Relaxed point defects in Zr3SnO8 (P-43m)

Each is one defect in a periodic cell, named by the atoms that it adds and removes. Nearby atoms may have rearranged, and its site needn't be the most stable one. Unless it was free, the lattice is the bulk crystal's, which may come from another functional.

Sn in place of one O atom (O63Sn9Zr24, charge +2), loosely relaxed in r2SCAN:
96
Lattice="10.257 0 0 0 10.257 0 0 0 10.257" pbc="T T T"
Sn 5.11 5.11 0.04
O 3.944 3.944 1.139
O 6.265 6.265 1.148
O 6.13 1.121 1.17
O 1.121 6.129 1.171
O 9.092 4.015 1.275
O 4.014 9.09 1.273
O 9.065 9.066 1.324
O 3.4 1.414 1.472
O 8.673 1.513 1.49
O 1.416 3.4 1.474
O 6.543 3.657 1.452
O 3.657 6.542 1.456
O 8.751 6.582 1.46
O 1.512 8.672 1.489
O 6.581 8.751 1.46
Sn 0.238 0.238 1.663
Zr 7.624 5.136 2.549
Zr 5.136 7.623 2.55
Zr 5.065 2.541 2.572
Zr 2.541 5.064 2.573
Zr 10.218 7.563 2.577
Zr 7.564 10.217 2.578
Zr 10.181 2.759 2.788
Zr 2.758 10.181 2.787
O 3.563 3.561 3.629
O 6.595 1.492 3.658
O 1.491 6.594 3.659
O 6.61 6.609 3.691
O 1.522 1.52 3.821
O 8.702 3.783 3.798
O 3.781 8.7 3.796
O 8.849 8.85 3.752
O 6.163 3.973 3.934
O 3.973 6.163 3.938
O 4.071 1.076 3.993
O 9.123 1.23 4.003
O 1.078 4.068 3.995
O 9.121 6.318 3.969
O 1.229 9.121 4
O 6.316 9.121 3.968
Sn 0.017 0.015 5.105
Zr 7.631 2.569 5.124
Zr 2.569 7.629 5.126
Zr 7.739 7.74 5.135
Zr 2.573 2.574 5.192
Sn 5.164 5.161 5.161
Sn 10.194 5.186 5.171
Sn 5.187 10.193 5.174
O 6.243 1.173 6.286
O 4.012 4.013 6.281
O 1.171 6.243 6.286
O 6.297 6.3 6.305
O 9.158 9.161 6.329
O 1.095 1.097 6.393
O 9.139 4.037 6.373
O 4.034 9.138 6.37
O 8.744 1.534 6.516
O 1.53 8.746 6.513
O 3.66 1.493 6.6
O 1.493 3.659 6.602
O 6.615 3.699 6.595
O 3.695 6.618 6.6
O 8.821 6.611 6.564
O 6.608 8.824 6.564
Zr 7.629 0.095 7.63
Zr 10.211 2.655 7.625
Zr 0.095 7.628 7.629
Zr 2.655 10.211 7.624
Zr 5.131 2.602 7.684
Zr 2.601 5.132 7.684
Zr 7.69 5.175 7.719
Zr 5.174 7.69 7.719
O 1.451 1.449 8.803
O 6.551 1.541 8.788
O 3.684 3.685 8.791
O 1.538 6.549 8.789
O 6.685 6.687 8.786
O 8.886 8.885 8.795
O 8.968 1.33 8.897
O 8.808 3.788 8.91
O 3.787 8.809 8.909
O 1.331 8.965 8.896
O 3.974 1.166 9.108
O 1.164 3.971 9.11
O 6.271 4.054 9.093
O 4.053 6.272 9.096
O 9.184 6.36 9.109
O 6.36 9.186 9.109
Sn 0.022 0.021 9.485
Zr 2.613 2.612 10.178
Sn 10.189 5.057 10.234
Sn 5.055 10.189 10.234
Zr 7.632 2.586 10.254
Zr 2.587 7.631 10.255
Zr 7.737 7.737 10.254

Sn in place of one O atom (O63Sn9Zr24, charge +4), loosely relaxed in r2SCAN:
96
Lattice="10.257 0 0 0 10.257 0 0 0 10.257" pbc="T T T"
Sn 0.031 0.028 0.029
O 6.322 1.102 1.101
O 1.104 6.319 1.102
O 9.121 9.12 1.134
O 1.166 1.164 1.166
O 4.05 4.046 1.166
O 9.218 3.974 1.182
O 6.256 6.255 1.157
O 3.975 9.215 1.183
O 6.753 3.652 1.404
O 8.771 6.603 1.441
O 3.653 6.751 1.405
O 6.604 8.77 1.441
O 8.773 1.459 1.461
O 1.46 8.77 1.459
O 3.65 1.576 1.577
O 1.579 3.649 1.579
Zr 5.541 2.465 2.464
Zr 2.466 5.539 2.466
Zr 10.181 7.741 2.538
Zr 7.742 10.181 2.539
Zr 10.112 2.573 2.573
Zr 7.701 5.181 2.555
Zr 5.182 7.7 2.555
Zr 2.573 10.11 2.572
Sn 2.92 2.918 2.92
O 6.752 1.404 3.651
O 1.577 1.576 3.651
O 8.701 3.674 3.674
O 6.558 6.557 3.693
O 1.404 6.75 3.652
O 3.676 8.7 3.674
O 8.804 8.802 3.691
O 6.117 3.91 3.91
O 3.91 6.117 3.913
O 4.047 1.164 4.046
O 9.217 1.182 3.975
O 1.165 4.046 4.05
O 9.093 6.277 3.951
O 6.279 9.093 3.952
O 1.184 9.215 3.974
Sn 5.135 5.133 5.135
Sn 10.2 5.144 5.145
Zr 7.674 7.673 5.132
Sn 5.145 10.2 5.144
Sn 10.221 10.219 5.147
Zr 7.7 2.554 5.181
Zr 2.557 7.7 5.181
Zr 2.465 2.466 5.542
O 3.908 3.912 6.119
O 1.102 1.102 6.321
O 6.255 1.156 6.254
O 9.093 3.95 6.278
O 1.157 6.254 6.254
O 6.273 6.273 6.273
O 3.951 9.094 6.277
O 9.084 9.083 6.277
O 8.769 1.441 6.605
O 6.557 3.693 6.557
O 3.693 6.559 6.561
O 8.787 6.57 6.57
O 1.44 8.769 6.603
O 6.57 8.787 6.57
O 3.652 1.404 6.752
O 1.403 3.652 6.753
Zr 10.181 2.537 7.743
Zr 5.181 2.554 7.701
Zr 7.673 5.131 7.673
Zr 2.556 5.18 7.701
Zr 5.133 7.673 7.673
Zr 10.215 7.682 7.683
Zr 2.539 10.18 7.741
Zr 7.684 10.214 7.683
O 3.675 3.672 8.701
O 6.605 1.441 8.769
O 1.46 1.458 8.772
O 8.804 3.691 8.803
O 1.44 6.602 8.77
O 6.57 6.57 8.787
O 3.692 8.802 8.803
O 8.774 8.772 8.773
O 9.121 1.134 9.121
O 6.278 3.951 9.093
O 3.951 6.276 9.095
O 9.083 6.276 9.084
O 1.136 9.119 9.12
O 6.278 9.083 9.084
O 3.976 1.182 9.217
O 1.184 3.974 9.218
Zr 2.573 2.572 10.112
Zr 7.742 2.538 10.181
Sn 5.146 5.144 10.201
Sn 10.221 5.147 10.22
Zr 2.539 7.739 10.181
Zr 7.684 7.683 10.214
Sn 5.148 10.219 10.221

Sn in place of one O atom (O63Sn9Zr24, charge +6), loosely relaxed in r2SCAN:
96
Lattice="10.257 0 0 0 10.257 0 0 0 10.257" pbc="T T T"
Zr 7.625 7.624 0
O 6.625 1.005 1.136
O 4.028 4.029 1.092
O 9.127 4.146 1.135
O 1.007 6.621 1.139
O 4.149 9.127 1.137
O 9.772 1.544 1.166
O 6.169 6.169 1.247
O 1.548 9.766 1.168
O 3.888 1.497 1.332
O 1.497 3.886 1.332
O 9.251 9.249 1.372
O 6.681 3.551 1.48
O 8.631 6.639 1.534
O 3.55 6.683 1.48
O 6.641 8.63 1.535
Zr 3.057 0.029 2.526
Sn 0.174 0.172 2.535
Zr 0.028 3.054 2.526
Zr 5.2 2.643 2.589
Zr 7.602 5.11 2.573
Zr 2.641 5.2 2.588
Zr 5.11 7.602 2.574
Zr 10.051 7.416 2.743
Zr 7.42 10.052 2.744
O 1.547 1.544 3.127
O 3.634 3.635 3.562
O 8.707 3.574 3.645
O 3.575 8.708 3.646
O 6.588 1.434 3.713
O 1.433 6.587 3.715
O 6.541 6.54 3.769
O 8.637 8.635 3.774
O 9.177 0.942 3.897
O 0.941 9.174 3.898
O 4.017 1.168 4.004
O 1.166 4.015 4.004
O 6.236 3.957 3.99
O 9.087 6.097 4.003
O 3.956 6.236 3.99
O 6.099 9.087 4.002
Zr 2.616 2.616 5.107
Sn 5.152 5.153 5.137
Sn 5.095 0.024 5.249
Zr 7.674 2.546 5.163
Sn 0.025 5.094 5.25
Zr 2.547 7.674 5.163
Zr 7.603 7.605 5.256
Sn 10.181 10.181 5.453
O 1.221 1.223 6.162
O 3.959 3.96 6.188
O 6.31 1.129 6.333
O 9.101 3.897 6.272
O 1.127 6.311 6.333
O 3.898 9.103 6.274
O 6.229 6.232 6.389
O 8.989 8.988 6.436
O 8.856 1.344 6.501
O 1.344 8.858 6.501
O 3.697 1.456 6.564
O 6.605 3.634 6.592
O 1.455 3.699 6.564
O 8.775 6.496 6.6
O 3.631 6.607 6.594
O 6.495 8.777 6.6
Zr 5.146 2.549 7.642
Zr 2.549 5.148 7.643
Zr 10.254 2.581 7.675
Zr 7.692 5.088 7.723
Zr 10.217 7.611 7.741
Zr 5.086 7.693 7.723
Zr 7.611 10.217 7.74
Zr 2.581 10.254 7.676
O 3.717 3.718 8.728
O 6.511 1.45 8.837
O 8.822 3.629 8.759
O 1.449 6.512 8.837
O 3.627 8.823 8.761
O 1.364 1.365 8.936
O 6.528 6.529 8.877
O 8.977 1.134 8.996
O 8.802 8.803 8.964
O 1.132 8.978 8.997
O 3.944 1.178 9.062
O 1.176 3.944 9.063
O 6.329 3.928 9.139
O 9.088 6.245 9.132
O 3.929 6.329 9.139
O 6.244 9.088 9.132
Sn 10.212 10.213 9.967
Zr 2.699 2.7 10.124
Sn 5.212 0.14 10.226
Zr 7.711 2.599 10.182
Sn 0.139 5.212 10.227
Sn 5.15 5.15 10.164
Zr 2.598 7.713 10.182

Sn in place of one O atom (O63Sn9Zr24, charge -2), loosely relaxed in r2SCAN:
96
Lattice="10.257 0 0 0 10.257 0 0 0 10.257" pbc="T T T"
Zr 7.699 2.534 0.015
Zr 2.53 7.7 0.016
Zr 7.596 7.6 0.077
Sn 0.978 0.973 0.963
O 6.265 1.103 1.101
O 6.243 6.245 1.138
O 1.1 6.263 1.105
O 8.929 8.933 1.12
O 4.043 4.043 1.155
O 9.115 4.009 1.227
O 4.006 9.114 1.229
O 3.752 1.547 1.543
O 6.62 3.65 1.491
O 1.549 3.751 1.543
O 8.743 6.545 1.504
O 3.647 6.62 1.493
O 6.54 8.746 1.503
O 8.6 1.564 1.563
O 1.563 8.597 1.567
Zr 7.697 0.016 2.533
Zr 0.013 7.696 2.535
Zr 5.155 2.584 2.581
Zr 7.676 5.118 2.567
Zr 2.583 5.155 2.583
Zr 5.116 7.676 2.568
Zr 2.684 0 2.688
Zr 0 2.681 2.68
O 6.618 1.491 3.649
O 1.549 1.549 3.745
O 3.661 3.661 3.656
O 1.487 6.616 3.653
O 6.618 6.62 3.656
O 8.861 8.864 3.665
O 8.755 3.779 3.778
O 3.778 8.753 3.78
O 4.042 1.159 4.039
O 9.115 1.227 4.005
O 1.159 4.04 4.036
O 6.26 4.002 4
O 3.999 6.261 4.006
O 9.134 6.352 4.004
O 1.226 9.116 4.007
O 6.35 9.137 4.002
Zr 7.676 2.568 5.116
Sn 5.148 5.147 5.143
Sn 10.194 5.128 5.127
Zr 2.564 7.678 5.119
Zr 7.718 7.721 5.113
Sn 5.129 10.193 5.13
Sn 10.25 10.252 5.053
Zr 2.585 2.586 5.151
O 6.245 1.137 6.244
O 1.128 6.25 6.247
O 9.123 9.128 6.248
O 1.102 1.108 6.258
O 4.001 4.007 6.256
O 6.272 6.285 6.286
O 9.136 4.006 6.352
O 4 9.14 6.352
O 8.746 1.503 6.54
O 1.496 8.752 6.54
O 3.65 1.494 6.615
O 1.489 3.656 6.612
O 6.622 3.655 6.619
O 3.642 6.63 6.627
O 8.76 6.591 6.59
O 6.583 8.771 6.587
Zr 7.597 0.077 7.599
Zr 0.071 7.601 7.599
Zr 2.532 0.018 7.695
Zr 0.015 2.536 7.693
Zr 5.119 2.569 7.673
Zr 2.565 5.122 7.674
Zr 7.72 5.114 7.721
Zr 5.11 7.725 7.722
O 1.568 1.571 8.591
O 6.544 1.505 8.744
O 3.782 3.786 8.748
O 1.496 6.542 8.748
O 8.677 8.684 8.686
O 6.581 6.586 8.773
O 8.932 1.119 8.927
O 8.865 3.665 8.863
O 1.112 8.932 8.929
O 3.657 8.868 8.865
O 4.009 1.233 9.111
O 1.23 4.01 9.112
O 6.353 4.003 9.136
O 9.122 6.247 9.127
O 3.998 6.356 9.139
O 6.24 9.129 9.126
Sn 9.845 9.85 9.851
Sn 5.131 5.134 10.187
Sn 5.045 -0.001 10.255
Zr 2.688 2.693 10.252
Sn 10.253 5.052 10.25

Sn in place of one O atom (O63Sn9Zr24, charge +3, atomic moments summing to 0.8 μB), loosely relaxed in r2SCAN:
96
Lattice="10.257 0 0 0 10.257 0 0 0 10.257" pbc="T T T"
Sn 0.048 0.038 0.04
O 6.369 1.053 1.047
O 4.067 3.97 1.081
O 1.081 6.303 1.139
O 9.125 9.119 1.124
O 1.17 1.175 1.173
O 9.266 3.987 1.208
O 6.238 6.274 1.155
O 3.984 9.139 1.18
O 6.772 3.704 1.325
O 8.756 6.615 1.444
O 3.622 6.69 1.443
O 3.677 1.483 1.487
O 8.795 1.469 1.469
O 1.458 8.775 1.464
O 6.616 8.753 1.471
O 1.64 3.622 1.615
Zr 5.626 2.433 2.42
Zr 7.712 5.165 2.547
Zr 2.415 5.496 2.545
Zr 10.185 7.74 2.533
Zr 7.755 10.181 2.523
Zr 10.185 2.592 2.593
Zr 5.164 7.672 2.55
Zr 2.599 10.132 2.588
Sn 3.118 2.923 2.941
O 1.629 1.603 3.625
O 6.766 1.333 3.695
O 8.682 3.661 3.661
O 6.541 6.519 3.707
O 1.37 6.756 3.694
O 3.666 8.671 3.672
O 8.816 8.816 3.695
O 6.151 3.897 3.892
O 4.056 1.072 3.97
O 9.258 1.205 3.988
O 3.892 6.114 3.961
O 9.065 6.287 3.953
O 6.276 9.04 3.965
O 1.197 9.231 3.977
O 1.072 4.062 4.068
Sn 5.168 5.112 5.118
Zr 7.658 7.674 5.127
Sn 5.163 10.198 5.131
Zr 7.708 2.546 5.162
Sn 10.166 5.186 5.188
Zr 2.555 7.712 5.195
Sn 10.221 10.209 5.154
Zr 2.409 2.546 5.502
O 3.889 3.961 6.121
O 1.076 1.138 6.306
O 6.236 1.155 6.268
O 9.061 3.952 6.287
O 1.145 6.285 6.283
O 6.253 6.285 6.284
O 3.954 9.114 6.28
O 9.074 9.084 6.281
O 6.536 3.708 6.515
O 8.752 1.445 6.617
O 3.667 6.601 6.604
O 8.779 6.569 6.57
O 1.43 8.798 6.604
O 6.563 8.79 6.578
O 3.622 1.44 6.692
O 1.364 3.698 6.762
Zr 5.162 2.549 7.672
Zr 10.182 2.529 7.742
Zr 7.657 5.126 7.673
Zr 2.556 5.193 7.717
Zr 5.119 7.689 7.689
Zr 10.213 7.697 7.697
Zr 2.541 10.217 7.722
Zr 7.666 10.219 7.689
O 6.619 1.471 8.748
O 3.666 3.67 8.675
O 1.46 1.464 8.775
O 8.818 3.697 8.817
O 1.428 6.603 8.799
O 6.562 6.577 8.79
O 3.659 8.811 8.812
O 8.745 8.768 8.767
O 6.276 3.964 9.037
O 9.127 1.124 9.12
O 3.987 1.179 9.142
O 3.954 6.279 9.118
O 9.073 6.283 9.084
O 1.12 9.118 9.118
O 6.252 9.098 9.099
O 1.2 3.977 9.241
Zr 2.599 2.585 10.137
Zr 7.757 2.521 10.178
Sn 5.168 5.132 10.199
Sn 10.221 5.157 10.209
Zr 2.541 7.72 10.219
Zr 7.667 7.691 10.22
Sn 5.096 10.227 10.23

Sn in place of one O atom (O63Sn9Zr24, charge +1, atomic moments summing to 0.8 μB), loosely relaxed in r2SCAN:
96
Lattice="10.257 0 0 0 10.257 0 0 0 10.257" pbc="T T T"
Sn 5.114 5.113 0.034
O 6.165 1.157 1.133
O 1.154 6.144 1.139
O 6.285 6.289 1.108
O 8.984 8.972 1.054
O 3.954 3.966 1.151
O 9.119 4.005 1.256
O 4.003 9.126 1.257
O 6.542 8.783 1.448
O 3.473 1.464 1.525
O 8.681 1.562 1.51
O 1.453 3.44 1.52
O 6.556 3.682 1.463
O 8.776 6.536 1.452
O 3.675 6.567 1.467
O 1.542 8.67 1.517
Sn 0.259 0.217 1.771
Zr 7.646 5.144 2.546
Zr 5.152 7.648 2.542
Zr 10.217 7.612 2.543
Zr 7.645 10.223 2.543
Zr 5.096 2.547 2.578
Zr 2.546 5.086 2.577
Zr 10.186 2.784 2.772
Zr 2.819 10.2 2.778
O 6.623 1.484 3.632
O 1.478 6.619 3.64
O 3.587 3.583 3.653
O 6.598 6.6 3.652
O 8.799 8.782 3.652
O 1.523 1.527 3.845
O 8.707 3.793 3.786
O 3.812 8.705 3.798
O 4.083 1.097 4.035
O 6.182 3.96 3.961
O 1.091 4.076 4.016
O 3.955 6.176 3.96
O 9.115 6.322 3.964
O 6.342 9.123 3.958
O 9.119 1.271 4.066
O 1.285 9.13 4.052
Sn 0.06 0.052 5.092
Zr 7.634 2.563 5.123
Sn 5.145 5.147 5.149
Zr 2.565 7.637 5.122
Zr 7.732 7.732 5.106
Zr 2.582 2.583 5.208
Sn 10.179 5.191 5.168
Sn 5.2 10.165 5.169
O 9.141 9.151 6.208
O 6.236 1.181 6.264
O 4.008 4.016 6.3
O 1.177 6.241 6.269
O 6.297 6.301 6.256
O 1.096 1.1 6.423
O 9.142 4.015 6.36
O 4.009 9.151 6.369
O 6.59 8.826 6.55
O 3.64 1.501 6.643
O 8.732 1.538 6.564
O 1.49 3.649 6.633
O 6.606 3.692 6.611
O 3.686 6.615 6.615
O 8.822 6.598 6.556
O 1.526 8.74 6.555
Zr 7.639 0.089 7.612
Zr 0.086 7.644 7.615
Zr 5.124 2.592 7.698
Zr 10.216 2.63 7.67
Zr 2.59 5.125 7.699
Zr 7.68 5.163 7.7
Zr 5.159 7.683 7.702
Zr 2.627 10.219 7.674
O 6.64 6.642 8.739
O 8.877 8.883 8.672
O 6.535 1.508 8.776
O 3.663 3.663 8.805
O 1.508 6.543 8.778
O 8.954 1.309 8.95
O 1.421 1.428 8.854
O 8.798 3.787 8.894
O 3.781 8.795 8.899
O 1.302 8.962 8.949
O 3.957 1.145 9.148
O 1.151 3.963 9.142
O 6.259 4.023 9.107
O 4.02 6.258 9.109
O 9.153 6.368 9.099
O 6.362 9.152 9.095
Sn 10.202 10.212 9.608
Zr 2.597 2.592 10.216
Sn 10.18 5.095 10.23
Zr 7.717 7.719 10.249
Sn 5.103 10.186 10.235
Zr 7.634 2.579 10.254
Zr 2.578 7.634 10.252

Sn in place of one O atom (O63Sn9Zr24, charge +5, atomic moments summing to 0.8 μB), loosely relaxed in r2SCAN:
96
Lattice="10.257 0 0 0 10.257 0 0 0 10.257" pbc="T T T"
Sn 5.097 5.095 0.027
O 1.104 1.104 1.105
O 6.282 1.11 1.11
O 9.206 3.925 1.138
O 1.111 6.281 1.109
O 3.927 9.206 1.138
O 6.251 6.249 1.161
O 9.095 9.095 1.157
O 8.721 1.416 1.417
O 6.772 3.655 1.421
O 8.771 6.574 1.431
O 3.657 6.771 1.42
O 1.417 8.722 1.416
O 6.574 8.769 1.43
O 3.635 1.556 1.557
O 1.556 3.635 1.558
O 4.143 4.143 1.567
Zr 5.563 2.478 2.479
Zr 10.047 2.468 2.469
Zr 2.48 5.564 2.478
Zr 2.47 10.046 2.47
Zr 7.716 5.183 2.566
Zr 5.184 7.716 2.566
Zr 10.154 7.715 2.551
Zr 7.715 10.153 2.552
Sn 2.853 2.853 2.854
O 1.556 1.557 3.636
O 6.771 1.42 3.656
O 8.856 3.684 3.684
O 6.59 6.589 3.678
O 1.421 6.771 3.655
O 8.77 8.769 3.693
O 3.684 8.853 3.683
O 9.206 1.137 3.927
O 6.205 3.942 3.944
O 3.943 6.205 3.943
O 1.139 9.206 3.926
O 9.137 6.249 3.95
O 6.25 9.136 3.95
O 4.142 1.567 4.143
O 1.573 4.144 4.145
Sn 5.095 0.026 5.095
Sn 0.028 5.094 5.094
Sn 5.136 5.135 5.135
Sn 10.216 10.214 5.14
Zr 7.716 2.565 5.185
Zr 2.567 7.715 5.183
Zr 7.676 7.675 5.155
Zr 2.48 2.478 5.564
O 6.25 1.159 6.249
O 3.943 3.942 6.205
O 9.138 3.949 6.25
O 1.16 6.248 6.248
O 3.949 9.136 6.249
O 1.111 1.109 6.282
O 6.27 6.269 6.27
O 9.083 9.083 6.28
O 8.77 1.429 6.575
O 6.591 3.677 6.591
O 3.678 6.59 6.591
O 8.777 6.572 6.574
O 1.43 8.769 6.574
O 6.573 8.777 6.573
O 3.657 1.419 6.772
O 1.421 3.655 6.772
Zr 5.184 2.566 7.717
Zr 10.154 2.55 7.716
Zr 2.567 5.183 7.716
Zr 7.677 5.154 7.676
Zr 5.155 7.675 7.676
Zr 10.215 7.662 7.663
Zr 2.552 10.152 7.715
Zr 7.664 10.214 7.664
O 1.417 1.415 8.722
O 6.575 1.429 8.769
O 8.77 3.692 8.77
O 1.43 6.573 8.769
O 6.572 6.571 8.778
O 3.694 8.769 8.77
O 8.8 8.799 8.799
O 3.684 3.682 8.853
O 9.096 1.157 9.096
O 6.25 3.949 9.138
O 3.95 6.248 9.137
O 9.083 6.279 9.084
O 1.159 9.094 9.095
O 6.282 9.082 9.083
O 3.927 1.138 9.207
O 1.138 3.925 9.207
Zr 2.47 2.469 10.047
Zr 7.715 2.551 10.154
Sn 10.215 5.139 10.215
Zr 2.552 7.714 10.153
Zr 7.664 7.663 10.215
Sn 5.141 10.214 10.215
Sn 10.209 10.206 10.207

Sn in place of one O atom (O63Sn9Zr24, charge -1, atomic moments summing to 0.8 μB), loosely relaxed in r2SCAN:
96
Lattice="10.257 0 0 0 10.257 0 0 0 10.257" pbc="T T T"
Zr 7.683 2.533 0.011
Zr 2.519 7.7 0.015
Zr 7.594 7.605 0.073
Sn 1.049 0.902 0.947
O 6.264 1.105 1.101
O 4.051 4.057 1.139
O 1.103 6.255 1.11
O 6.237 6.251 1.144
O 8.937 8.946 1.125
O 9.15 3.991 1.229
O 4.003 9.123 1.241
O 8.621 1.553 1.538
O 1.546 3.687 1.522
O 6.631 3.655 1.492
O 8.744 6.54 1.491
O 3.629 6.632 1.496
O 1.518 8.66 1.546
O 6.538 8.751 1.492
O 3.767 1.558 1.564
Zr 7.688 0.017 2.524
Zr 0.005 7.687 2.536
Zr 5.175 2.592 2.591
Zr 2.578 5.138 2.572
Zr 7.677 5.122 2.569
Zr 5.122 7.665 2.563
Zr 10.245 2.688 2.701
Zr 2.753 10.253 2.731
O 6.638 1.495 3.648
O 3.653 3.65 3.646
O 1.487 6.613 3.646
O 1.562 1.533 3.718
O 6.619 6.617 3.659
O 8.867 8.868 3.662
O 8.747 3.781 3.781
O 3.786 8.747 3.79
O 9.149 1.228 3.988
O 1.145 4.035 4.028
O 6.254 4.004 4.003
O 3.991 6.248 3.994
O 9.134 6.353 3.999
O 1.237 9.125 3.999
O 6.352 9.137 3.99
O 4.063 1.145 4.063
Zr 2.586 2.582 5.149
Zr 7.676 2.572 5.122
Sn 10.191 5.131 5.126
Sn 5.147 5.155 5.148
Zr 2.554 7.67 5.121
Zr 7.718 7.722 5.112
Sn 10.254 10.242 5.06
Sn 5.148 10.17 5.154
O 6.241 1.149 6.248
O 3.998 4.001 6.248
O 1.125 6.252 6.245
O 1.103 1.113 6.255
O 9.134 4.004 6.349
O 6.267 6.297 6.292
O 9.119 9.126 6.25
O 3.985 9.141 6.363
O 8.747 1.493 6.534
O 1.485 8.756 6.537
O 3.634 1.499 6.635
O 1.486 3.658 6.608
O 6.622 3.662 6.617
O 3.64 6.626 6.623
O 8.759 6.588 6.585
O 6.569 8.791 6.575
Zr 7.595 0.078 7.602
Zr 0.061 7.604 7.6
Zr 2.516 0.021 7.696
Zr 0.007 2.541 7.679
Zr 5.124 2.569 7.665
Zr 2.556 5.124 7.671
Zr 7.718 5.117 7.72
Zr 5.099 7.727 7.724
O 1.521 1.564 8.638
O 6.539 1.495 8.748
O 3.785 3.788 8.743
O 8.668 8.698 8.691
O 1.485 6.541 8.752
O 6.569 6.579 8.786
O 8.941 1.137 8.941
O 8.867 3.669 8.865
O 1.097 8.934 8.929
O 3.641 8.877 8.874
O 4.005 1.239 9.126
O 1.236 4 9.128
O 6.349 3.996 9.134
O 9.119 6.257 9.124
O 3.985 6.365 9.139
O 6.229 9.125 9.122
Sn 9.826 9.852 9.842
Zr 2.746 2.708 10.242
Sn 10.25 5.062 10.239
Sn 5.14 5.151 10.171
Sn 5.048 10.252 10.256
